Relaxed structures from a DFT study of C on O's site next to Lu on Hf's site in HfO2 (P21/c); at a 3-fold site of O

They can include metastable forms, forms that only their symmetry keeps from distorting, and reference structures, such as a clean host or a free molecule. Many lattices were held, and may come from another functional. Learned potentials proposed many of the starting structures, and made any amorphous part.

A supercell with the defect (1 C, 31 Hf, 1 Lu and 63 O atoms, net moment 1 μB), relaxed in r2SCAN:
96
Lattice="1.7293 0 -10.4475 9.3624 0 5.2101 -5.1136 -10.3633 0.0068" pbc="T T T"
Hf 0.363 -2.405 -9.366
Hf -2.678 -10.272 -8.958
C -1.356 -8.588 -8.806
O -0.702 -5.917 -8.646
O 4.289 -0.885 -8.644
O 1.147 -9.019 -7.926
O 1.056 -3.814 -7.926
O 1.573 -6.487 -7.694
O 1.518 -1.327 -7.679
O -1.509 -9.133 -7.437
O 3.384 -4.261 -7.031
Hf 5.08 -5.38 -6.753
Hf 5.142 -0.214 -6.799
Hf -0.037 -5.366 -6.735
Hf 2.223 -7.992 -6.295
Hf 2.188 -2.791 -6.29
Hf 7.297 -2.81 -6.336
O 3.935 -6.912 -6.029
O -1.234 -6.843 -6.002
O 3.852 -1.579 -6.02
O 0.628 -9.107 -5.354
O 5.718 -3.886 -5.355
O 5.687 -9.179 -5.287
O 0.627 -3.916 -5.323
O 1.106 -6.44 -5.111
O 6.18 -6.375 -5.077
O 1.089 -1.249 -5.096
O 6.226 -1.241 -5.146
O -2.102 -8.768 -4.568
O 2.931 -8.625 -4.397
O 2.948 -3.454 -4.427
O 8.003 -3.421 -4.423
Hf -0.453 -7.561 -4.154
Hf 4.679 -7.559 -4.123
Hf -0.463 -2.389 -4.128
Hf 4.665 -2.351 -4.147
Hf -3.351 -10.151 -3.675
Hf 1.758 -10.145 -3.702
Hf 1.761 -4.97 -3.702
Hf 6.866 -4.945 -3.696
O -1.688 -6.14 -3.362
O 3.481 -6.052 -3.428
O 3.476 -0.896 -3.404
O 8.613 -0.844 -3.435
O 0.184 -9.029 -2.732
O 5.282 -9.04 -2.659
O 0.179 -3.869 -2.722
O 5.289 -3.833 -2.728
O 0.675 -6.522 -2.519
O 5.788 -6.495 -2.504
O 0.68 -1.359 -2.511
O 5.807 -1.335 -2.522
O -2.594 -9.536 -1.803
O 2.475 -9.511 -1.789
O 2.495 -4.328 -1.816
O 7.598 -4.296 -1.796
Hf -0.895 -5.438 -1.497
Hf 4.212 -5.391 -1.534
Hf 4.217 -0.211 -1.533
Hf 9.302 -0.209 -1.497
Hf 1.317 -7.975 -1.09
Hf 6.399 -7.931 -1.089
Hf 1.311 -2.828 -1.105
Hf 6.416 -2.805 -1.084
O 3.071 -6.922 -0.824
O 3.043 -1.741 -0.82
O 8.145 -1.736 -0.811
O -1.99 -6.921 -0.665
O -0.245 -9.091 -0.092
O 4.876 -9.092 -0.107
O -0.275 -3.932 -0.103
O 4.857 -3.939 -0.111
O 5.383 -6.453 0.091
O 0.363 -6.387 0.091
O 0.216 -1.332 0.07
O 5.352 -1.255 0.107
O 2.068 -8.629 0.806
O 2.065 -3.459 0.784
O 7.181 -3.479 0.81
Hf 3.781 -7.552 1.093
Hf 3.768 -2.36 1.067
Hf -1.221 -7.483 1.178
Hf 0.914 -10.136 1.509
Hf 5.996 -4.973 1.531
Hf 0.9 -4.933 1.525
O 2.591 -6.04 1.807
O 7.719 -0.885 1.785
O 4.403 -9.065 2.452
O 4.438 -3.819 2.488
O 4.878 -6.468 2.671
O 4.91 -1.313 2.71
O 1.663 -9.503 3.425
O 6.735 -4.346 3.431
Hf 8.476 -0.228 3.665
Lu 5.54 -7.939 4.142
O 7.279 -1.734 4.388

A supercell with the defect (1 C, 31 Hf, 1 Lu and 63 O atoms, net moment 1 μB), relaxed in HSE06:
96
Lattice="1.7293 0 -10.4475 9.3624 0 5.2101 -5.1136 -10.3633 0.0068" pbc="T T T"
Hf -2.68 -10.274 -8.957
C -1.34 -8.615 -8.819
O -0.716 -5.935 -8.624
O 4.278 -0.908 -8.619
O 1.157 -9.021 -7.931
O 1.066 -3.817 -7.935
O 1.561 -6.485 -7.686
O 1.509 -1.325 -7.672
O -1.503 -9.123 -7.457
O 3.394 -4.246 -7.049
Hf 5.074 -5.38 -6.753
Hf 5.139 -0.217 -6.798
Hf -0.042 -5.365 -6.733
Hf 2.226 -7.994 -6.295
Hf 2.193 -2.791 -6.292
Hf 7.301 -2.812 -6.337
O 3.922 -6.896 -6.011
O -1.245 -6.83 -5.986
O 3.846 -1.57 -6.005
O 0.637 -9.106 -5.361
O 5.729 -3.885 -5.364
O 5.697 -9.182 -5.289
O 0.638 -3.912 -5.331
O 1.093 -6.441 -5.103
O 6.167 -6.375 -5.07
O 1.079 -1.25 -5.09
O 6.215 -1.243 -5.14
O -2.096 -8.777 -4.582
O 2.941 -8.643 -4.416
O 2.959 -3.47 -4.448
O 8.016 -3.443 -4.443
Hf -0.459 -7.561 -4.153
Hf 9.719 -2.408 -4.158
Hf 4.671 -7.557 -4.124
Hf -0.467 -2.386 -4.128
Hf 4.661 -2.351 -4.149
Hf -3.346 -10.152 -3.677
Hf 1.761 -10.145 -3.701
Hf 1.764 -4.968 -3.704
Hf 6.868 -4.946 -3.697
O 3.469 -6.067 -3.412
O 3.466 -0.913 -3.39
O 8.602 -0.862 -3.418
O -1.697 -6.153 -3.346
O 0.195 -9.031 -2.74
O 5.292 -9.041 -2.663
O 0.192 -3.867 -2.731
O 5.3 -3.835 -2.736
O 0.665 -6.52 -2.511
O 5.777 -6.494 -2.498
O 0.669 -1.355 -2.504
O 5.797 -1.333 -2.516
O -2.578 -9.522 -1.826
O 2.487 -9.493 -1.809
O 2.506 -4.308 -1.835
O 7.609 -4.278 -1.813
Hf -0.896 -5.436 -1.497
Hf 4.206 -5.39 -1.535
Hf 4.214 -0.212 -1.535
Hf 9.298 -0.208 -1.497
Hf 1.321 -7.975 -1.089
Hf 6.399 -7.927 -1.087
Hf 1.315 -2.827 -1.106
Hf 6.42 -2.806 -1.083
O 3.062 -6.904 -0.805
O 3.029 -1.72 -0.8
O 8.132 -1.715 -0.791
O -1.992 -6.9 -0.648
O -0.233 -9.09 -0.101
O 4.885 -9.089 -0.114
O -0.264 -3.93 -0.112
O 4.869 -3.939 -0.119
O 5.375 -6.458 0.096
O 0.358 -6.39 0.099
O 0.205 -1.335 0.079
O 5.34 -1.257 0.115
O 2.081 -8.647 0.787
O 2.077 -3.478 0.764
O 7.192 -3.494 0.792
Hf 3.777 -7.553 1.093
Hf 3.761 -2.358 1.069
Hf -1.224 -7.478 1.183
Hf 0.917 -10.135 1.508
Hf 6 -4.972 1.531
Hf 0.906 -4.933 1.524
O 2.579 -6.058 1.826
O 7.707 -0.902 1.804
O 4.413 -9.068 2.443
O 4.45 -3.818 2.48
O 4.867 -6.461 2.674
O 4.9 -1.31 2.719
O 1.675 -9.484 3.407
O 6.747 -4.329 3.411
Hf 8.47 -0.228 3.665
Lu 5.549 -7.937 4.141
O 7.267 -1.718 4.406

A supercell with the defect (1 C, 31 Hf, 1 Lu and 63 O atoms, net moment 1 μB), relaxed in PBEsol:
96
Lattice="1.7293 0 -10.4475 9.3624 0 5.2101 -5.1136 -10.3633 0.0068" pbc="T T T"
Hf 0.367 -2.399 -9.366
Hf -2.684 -10.266 -8.959
C -1.351 -8.588 -8.789
O -0.707 -5.922 -8.646
O 4.288 -0.879 -8.643
O 1.142 -9.02 -7.922
O 1.056 -3.816 -7.925
O 1.573 -6.488 -7.696
O 1.518 -1.331 -7.682
O -1.502 -9.127 -7.444
O 3.385 -4.265 -7.031
Hf 5.083 -5.386 -6.752
Hf 5.147 -0.221 -6.796
Hf -0.035 -5.371 -6.735
Hf 2.222 -7.997 -6.294
Hf 2.187 -2.798 -6.29
Hf 7.296 -2.816 -6.335
O 3.934 -6.912 -6.027
O -1.237 -6.844 -6.002
O 3.852 -1.584 -6.02
O 5.719 -3.889 -5.352
O 5.69 -9.176 -5.291
O 0.629 -9.109 -5.349
O 0.628 -3.918 -5.321
O 1.104 -6.44 -5.113
O 6.182 -6.374 -5.081
O 1.089 -1.248 -5.099
O 6.227 -1.241 -5.147
O -2.1 -8.767 -4.571
O 2.936 -8.627 -4.399
O 2.95 -3.454 -4.428
O 8.007 -3.421 -4.424
Hf -0.452 -7.556 -4.153
Hf 4.687 -7.555 -4.124
Hf -0.461 -2.385 -4.128
Hf 4.668 -2.346 -4.147
Hf -3.354 -10.146 -3.676
Hf 1.756 -10.139 -3.701
Hf 1.76 -4.966 -3.703
Hf 6.863 -4.94 -3.697
O -1.69 -6.139 -3.362
O 3.48 -6.053 -3.428
O 3.474 -0.893 -3.405
O 8.612 -0.843 -3.434
O 0.185 -9.028 -2.729
O 5.28 -9.039 -2.656
O 0.179 -3.869 -2.72
O 5.289 -3.831 -2.725
O 0.674 -6.523 -2.522
O 5.788 -6.493 -2.506
O 0.68 -1.36 -2.515
O 5.805 -1.335 -2.523
O -2.594 -9.533 -1.805
O 2.477 -9.511 -1.79
O 2.496 -4.329 -1.816
O 7.6 -4.297 -1.797
Hf -0.893 -5.443 -1.496
Hf 4.212 -5.397 -1.534
Hf 4.217 -0.214 -1.533
Hf 9.304 -0.215 -1.497
Hf 1.314 -7.98 -1.09
Hf 6.394 -7.932 -1.088
Hf 1.308 -2.833 -1.106
Hf 6.412 -2.81 -1.083
O 3.07 -6.925 -0.823
O 3.04 -1.741 -0.82
O 8.142 -1.737 -0.809
O -1.993 -6.925 -0.665
O -0.245 -9.092 -0.091
O 4.876 -9.093 -0.105
O -0.275 -3.932 -0.103
O 4.857 -3.941 -0.108
O 5.383 -6.453 0.089
O 0.364 -6.385 0.086
O 0.215 -1.329 0.066
O 5.35 -1.254 0.106
O 2.068 -8.627 0.806
O 2.065 -3.457 0.784
O 7.182 -3.479 0.809
Hf 3.783 -7.549 1.094
Hf 3.767 -2.354 1.069
Hf -1.223 -7.483 1.178
Hf 0.91 -10.132 1.508
Hf 5.993 -4.968 1.532
Hf 0.897 -4.93 1.524
O 2.591 -6.039 1.807
O 7.717 -0.885 1.785
O 4.403 -9.064 2.453
O 4.438 -3.819 2.49
O 4.88 -6.473 2.672
O 4.91 -1.316 2.709
O 1.664 -9.503 3.422
O 6.737 -4.346 3.43
Hf 8.478 -0.232 3.663
Lu 5.54 -7.944 4.142
O 7.278 -1.733 4.389

A supercell with the defect (1 C, 31 Hf, 1 Lu and 63 O atoms, net moment 1 μB), relaxed in RPBE:
96
Lattice="1.7293 0 -10.4475 9.3624 0 5.2101 -5.1136 -10.3633 0.0068" pbc="T T T"
Hf 0.369 -2.401 -9.366
Hf -2.673 -10.263 -8.965
C -1.372 -8.555 -8.792
O -0.682 -5.889 -8.683
O 4.313 -0.844 -8.686
O 1.134 -9.016 -7.921
O 1.041 -3.807 -7.914
O 1.589 -6.49 -7.703
O 1.537 -1.326 -7.689
O -1.509 -9.126 -7.435
O 3.365 -4.291 -6.996
Hf 5.086 -5.382 -6.751
Hf 5.149 -0.212 -6.804
Hf -0.033 -5.369 -6.738
Hf 2.223 -7.992 -6.293
Hf 2.184 -2.791 -6.286
Hf 7.294 -2.811 -6.333
O 3.96 -6.947 -6.062
O -1.223 -6.859 -6.02
O 3.859 -1.589 -6.048
O 5.671 -9.177 -5.284
O 0.614 -9.111 -5.347
O 0.613 -3.923 -5.313
O 5.702 -3.889 -5.345
O 6.24 -1.236 -5.157
O 1.121 -6.438 -5.123
O 6.197 -6.372 -5.082
O 1.102 -1.245 -5.104
O -2.11 -8.756 -4.549
O 2.911 -8.59 -4.362
O 2.928 -3.422 -4.394
O 7.978 -3.378 -4.384
Hf -0.449 -7.56 -4.155
Hf 4.688 -7.56 -4.12
Hf -0.46 -2.392 -4.129
Hf 4.669 -2.348 -4.146
Hf -3.357 -10.152 -3.67
Hf 1.755 -10.143 -3.702
Hf 1.76 -4.971 -3.701
Hf 6.863 -4.943 -3.695
O 3.504 -6.019 -3.462
O 8.638 -0.805 -3.469
O -1.678 -6.121 -3.382
O 3.494 -0.865 -3.429
O 0.169 -9.027 -2.722
O 0.16 -3.871 -2.713
O 5.272 -3.828 -2.717
O 5.269 -9.036 -2.648
O 0.689 -6.528 -2.53
O 5.801 -6.494 -2.509
O 0.695 -1.368 -2.522
O 5.824 -1.34 -2.532
O -2.62 -9.57 -1.763
O 2.45 -9.549 -1.753
O 2.47 -4.366 -1.781
O 7.577 -4.331 -1.766
Hf -0.893 -5.44 -1.496
Hf 4.214 -5.393 -1.533
Hf 4.22 -0.211 -1.531
Hf 9.305 -0.212 -1.497
Hf 1.313 -7.976 -1.091
Hf 6.394 -7.933 -1.086
Hf 1.308 -2.831 -1.105
Hf 6.411 -2.808 -1.084
O 3.093 -6.961 -0.858
O 3.067 -1.78 -0.855
O 8.169 -1.777 -0.847
O -1.973 -6.957 -0.694
O -0.261 -9.096 -0.084
O 4.863 -9.097 -0.095
O -0.291 -3.934 -0.093
O 4.842 -3.945 -0.099
O 0.377 -6.38 0.08
O 5.393 -6.449 0.089
O 0.231 -1.323 0.056
O 5.367 -1.252 0.097
O 2.042 -8.591 0.842
O 2.039 -3.421 0.82
O 7.159 -3.45 0.844
Hf 3.783 -7.552 1.095
Hf 3.771 -2.361 1.065
Hf -1.223 -7.491 1.171
Hf 0.91 -10.137 1.508
Hf 5.99 -4.974 1.536
Hf 0.893 -4.932 1.528
O 7.743 -0.851 1.747
O 2.615 -6.003 1.773
O 4.39 -9.06 2.464
O 4.421 -3.816 2.499
O 4.892 -6.48 2.67
O 4.923 -1.319 2.699
O 1.637 -9.542 3.46
O 6.71 -4.38 3.47
Hf 8.48 -0.229 3.662
Lu 5.54 -7.946 4.152
O 7.302 -1.77 4.353
